Relaxed structures: Fm-3m NaBr(110) on P4/mmm K2PtCl4(001)

6 cells of NaBr(110) on 3 of K2PtCl4(001), with [1-1-2] along [100]; the film is strained by +2.5% and −3.3% in the plane and +0.2% along its normal. The learned potential PET-MAD placed the film on the substrate, for up to three pairs of terminations. DFT then relaxed up to 6 Å on each side of the interface, with the rest of the substrate held and the rest of the film rigid, and the same atoms of each slab alone.

The interface (54 Br, 60 Cl, 30 K, 54 Na and 15 Pt atoms), relaxed in r2SCAN+rVV10:
213
Lattice="6.9727 0 0 0 20.9182 0 0 0 51.84" pbc="T T F"
K 0.008 3.487 6.655
K 0.008 10.46 6.655
K 0.008 17.433 6.655
Cl 1.641 1.631 8.395
Cl 5.329 1.626 8.373
Cl 1.64 5.339 8.399
Cl 5.329 5.336 8.384
Pt 6.971 6.97 8.417
Cl 1.641 8.604 8.395
Cl 5.329 8.599 8.373
Cl 1.64 12.312 8.399
Cl 5.329 12.309 8.384
Pt 6.971 13.943 8.417
Cl 1.641 15.576 8.395
Cl 5.329 15.572 8.373
Cl 1.64 19.285 8.399
Cl 5.329 19.282 8.384
Pt 6.971 20.915 8.417
K 3.49 0 10.366
K 3.49 6.973 10.366
K 3.49 13.946 10.366
K 6.97 3.489 10.461
K 6.97 10.462 10.461
K 6.97 17.434 10.461
Pt 0 0 12.446
Cl 1.636 1.636 12.446
Cl 5.336 1.636 12.446
Cl 1.636 5.336 12.446
Cl 5.336 5.336 12.446
Pt 0 6.973 12.446
Cl 1.636 8.609 12.446
Cl 5.336 8.609 12.446
Cl 1.636 12.309 12.446
Cl 5.336 12.309 12.446
Pt 0 13.945 12.446
Cl 1.636 15.582 12.446
Cl 5.336 15.582 12.446
Cl 1.636 19.282 12.446
Cl 5.336 19.282 12.446
K 3.486 0 14.47
K 0 3.486 14.47
K 3.486 6.973 14.47
K 0 10.459 14.47
K 3.486 13.945 14.47
K 0 17.432 14.47
Pt 0 0 16.495
Cl 1.636 1.636 16.495
Cl 5.336 1.636 16.495
Cl 1.636 5.336 16.495
Cl 5.336 5.336 16.495
Pt 0 6.973 16.495
Cl 1.636 8.609 16.495
Cl 5.336 8.609 16.495
Cl 1.636 12.309 16.495
Cl 5.336 12.309 16.495
Pt 0 13.945 16.495
Cl 1.636 15.582 16.495
Cl 5.336 15.582 16.495
Cl 1.636 19.282 16.495
Cl 5.336 19.282 16.495
K 3.486 0 18.519
K 0 3.486 18.519
K 3.486 6.973 18.519
K 0 10.459 18.519
K 3.486 13.945 18.519
K 0 17.432 18.519
Pt 0 0 20.543
Cl 1.636 1.636 20.543
Cl 5.336 1.636 20.543
Cl 1.636 5.336 20.543
Cl 5.336 5.336 20.543
Pt 0 6.973 20.543
Cl 1.636 8.609 20.543
Cl 5.336 8.609 20.543
Cl 1.636 12.309 20.543
Cl 5.336 12.309 20.543
Pt 0 13.945 20.543
Cl 1.636 15.582 20.543
Cl 5.336 15.582 20.543
Cl 1.636 19.282 20.543
Cl 5.336 19.282 20.543
K 3.519 13.933 22.523
K 6.871 3.481 22.567
K 3.516 7.018 22.622
K 6.885 10.418 22.617
K 3.501 20.877 22.55
K 0.206 17.546 22.693
Cl 6.449 14.784 23.726
Cl 1.394 5.41 24.243
Cl 5.442 1.574 24.422
Cl 1.671 1.671 24.552
Cl 1.425 8.652 24.55
Pt 0.115 20.886 24.645
Pt 6.765 7.009 24.711
Cl 1.78 19.292 24.733
Cl 5.144 5.364 24.817
Cl 5.5 19.196 24.812
Cl 2.46 15.588 24.891
Pt 1.05 13.747 25.062
Cl 5.202 8.587 25.347
Cl 6.603 11.948 25.297
K 3.658 0.218 26.271
K 2.81 6.789 26.427
Cl 2.566 12.683 26.412
K 5.12 14.568 26.355
Na 0.669 11.135 27.956
Na 5.542 7.781 28.164
Na 0.327 0.331 28.439
Br 0.529 5.585 28.382
Br 0.229 16.098 28.414
Br 5.013 2.076 28.459
Br 2.815 9.144 28.467
Na 2.478 14.265 28.631
Br 2.636 19.484 28.621
Na 2.745 3.805 28.674
Br 5.149 12.554 28.709
Na 4.995 17.869 28.654
Na 6.242 3.913 30.428
Br 3.991 5.682 30.364
Br 1.515 2.066 30.499
Na 1.643 7.393 30.465
Br 6.32 9.126 30.499
Na 3.931 10.795 30.549
Br 3.82 16.042 30.5
Na 1.472 17.74 30.541
Br 6.19 19.581 30.549
Na 3.862 0.377 30.573
Br 1.569 12.535 30.593
Na 6.213 14.304 30.598
Br 5.051 2.139 32.6
Na 2.764 3.907 32.598
Br 0.438 5.588 32.585
Na 5.11 7.373 32.556
Br 2.763 9.064 32.649
Na 0.417 10.81 32.62
Na 2.729 14.274 32.647
Br 0.388 16.067 32.64
Na 5.022 17.794 32.649
Br 2.71 19.538 32.64
Na 0.398 0.384 32.665
Br 5.064 12.574 32.694
Na 3.899 0.37 34.716
Br 1.574 2.113 34.716
Na 6.223 3.856 34.716
Br 3.899 5.599 34.716
Na 1.574 7.342 34.716
Br 6.223 9.086 34.716
Na 3.899 10.829 34.716
Br 1.574 12.572 34.716
Na 6.223 14.315 34.716
Br 3.899 16.058 34.716
Na 1.574 17.802 34.716
Br 6.223 19.545 34.716
Na 0.412 0.37 36.803
Br 5.061 2.113 36.803
Na 2.736 3.856 36.803
Br 0.412 5.599 36.803
Na 5.061 7.342 36.803
Br 2.736 9.086 36.803
Na 0.412 10.829 36.803
Br 5.061 12.572 36.803
Na 2.736 14.315 36.803
Br 0.412 16.058 36.803
Na 5.061 17.802 36.803
Br 2.736 19.545 36.803
Na 3.899 0.37 38.891
Br 1.574 2.113 38.891
Na 6.223 3.856 38.891
Br 3.899 5.599 38.891
Na 1.574 7.342 38.891
Br 6.223 9.086 38.891
Na 3.899 10.829 38.891
Br 1.574 12.572 38.891
Na 6.223 14.315 38.891
Br 3.899 16.058 38.891
Na 1.574 17.802 38.891
Br 6.223 19.545 38.891
Na 0.413 0.369 40.947
Na 2.737 3.856 40.947
Na 5.061 7.342 40.947
Na 0.413 10.828 40.947
Na 2.737 14.315 40.947
Na 5.061 17.801 40.947
Br 5.064 2.112 40.997
Br 0.415 5.598 40.997
Br 2.739 9.085 40.997
Br 5.064 12.571 40.997
Br 0.415 16.058 40.997
Br 2.739 19.544 40.997
Br 1.581 2.111 43.029
Br 3.905 5.597 43.029
Br 6.23 9.083 43.029
Br 1.581 12.57 43.029
Br 3.905 16.056 43.029
Br 6.23 19.542 43.029
Na 3.909 0.373 43.163
Na 6.234 3.859 43.163
Na 1.585 7.345 43.163
Na 3.909 10.832 43.163
Na 6.234 14.318 43.163
Na 1.585 17.805 43.163
Na 0.419 0.366 44.962
Na 2.744 3.852 44.962
Na 5.068 7.339 44.962
Na 0.419 10.825 44.962
Na 2.744 14.312 44.962
Na 5.068 17.798 44.962
Br 5.071 2.111 45.203
Br 0.422 5.597 45.203
Br 2.747 9.083 45.203
Br 5.071 12.57 45.203
Br 0.422 16.056 45.203
Br 2.747 19.543 45.203

The strained slab of Fm-3m NaBr(110) alone (54 Br and 54 Na atoms), relaxed in r2SCAN+rVV10:
108
Lattice="6.9727 0 0 0 20.9182 0 0 0 30.24" pbc="T T F"
Br 5.071 2.106 6.721
Br 0.421 5.595 6.722
Br 2.745 9.082 6.725
Br 5.072 12.565 6.724
Br 0.423 16.055 6.721
Br 2.75 19.538 6.724
Na 0.423 0.362 6.955
Na 2.745 3.852 6.954
Na 5.066 7.342 6.955
Na 0.42 10.823 6.958
Na 2.744 14.309 6.955
Na 5.069 17.797 6.955
Na 6.232 3.853 8.746
Na 6.233 14.314 8.75
Na 3.911 0.369 8.753
Na 1.581 7.337 8.754
Na 3.908 10.827 8.754
Na 1.586 17.799 8.751
Br 1.583 2.11 8.892
Br 3.908 5.595 8.893
Br 6.23 9.082 8.896
Br 1.583 12.569 8.894
Br 3.908 16.054 8.894
Br 6.233 19.539 8.894
Br 5.066 2.107 10.928
Br 0.419 5.595 10.928
Br 2.743 9.081 10.931
Br 5.067 12.568 10.931
Br 0.418 16.053 10.929
Br 2.743 19.54 10.929
Na 0.421 0.367 10.977
Na 2.743 3.854 10.975
Na 5.068 7.339 10.977
Na 0.42 10.827 10.978
Na 2.744 14.314 10.978
Na 5.069 17.799 10.976
Na 3.903 0.366 13.032
Br 1.579 2.109 13.032
Na 6.227 3.852 13.032
Br 3.903 5.595 13.032
Na 1.579 7.339 13.032
Br 6.227 9.082 13.032
Na 3.903 10.825 13.032
Br 1.579 12.568 13.032
Na 6.227 14.311 13.032
Br 3.903 16.055 13.032
Na 1.579 17.798 13.032
Br 6.227 19.541 13.032
Na 0.417 0.366 15.12
Br 5.065 2.109 15.12
Na 2.741 3.852 15.12
Br 0.417 5.595 15.12
Na 5.065 7.339 15.12
Br 2.741 9.082 15.12
Na 0.417 10.825 15.12
Br 5.065 12.568 15.12
Na 2.741 14.311 15.12
Br 0.417 16.055 15.12
Na 5.065 17.798 15.12
Br 2.741 19.541 15.12
Na 3.903 0.366 17.207
Br 1.579 2.109 17.207
Na 6.227 3.852 17.207
Br 3.903 5.595 17.207
Na 1.579 7.339 17.207
Br 6.227 9.082 17.207
Na 3.903 10.825 17.207
Br 1.579 12.568 17.207
Na 6.227 14.311 17.207
Br 3.903 16.055 17.207
Na 1.579 17.798 17.207
Br 6.227 19.541 17.207
Na 0.417 0.365 19.263
Br 5.068 2.108 19.313
Na 2.741 3.852 19.263
Br 0.42 5.595 19.313
Na 5.066 7.338 19.263
Br 2.744 9.081 19.313
Na 0.417 10.825 19.263
Br 5.068 12.567 19.313
Na 2.741 14.311 19.263
Br 0.42 16.054 19.313
Na 5.066 17.797 19.263
Br 2.744 19.54 19.313
Br 1.586 2.107 21.345
Br 3.91 5.593 21.345
Br 6.234 9.079 21.345
Br 1.586 12.566 21.345
Br 3.91 16.052 21.345
Br 6.234 19.538 21.345
Na 3.914 0.369 21.479
Na 6.238 3.855 21.479
Na 1.589 7.342 21.479
Na 3.914 10.828 21.479
Na 6.238 14.314 21.479
Na 1.589 17.801 21.479
Na 0.424 0.362 23.279
Na 2.748 3.849 23.279
Na 5.072 7.335 23.279
Na 0.424 10.821 23.279
Na 2.748 14.308 23.279
Na 5.072 17.794 23.279
Br 5.075 2.107 23.519
Br 0.427 5.593 23.519
Br 2.751 9.08 23.519
Br 5.075 12.566 23.519
Br 0.427 16.052 23.519
Br 2.751 19.539 23.519
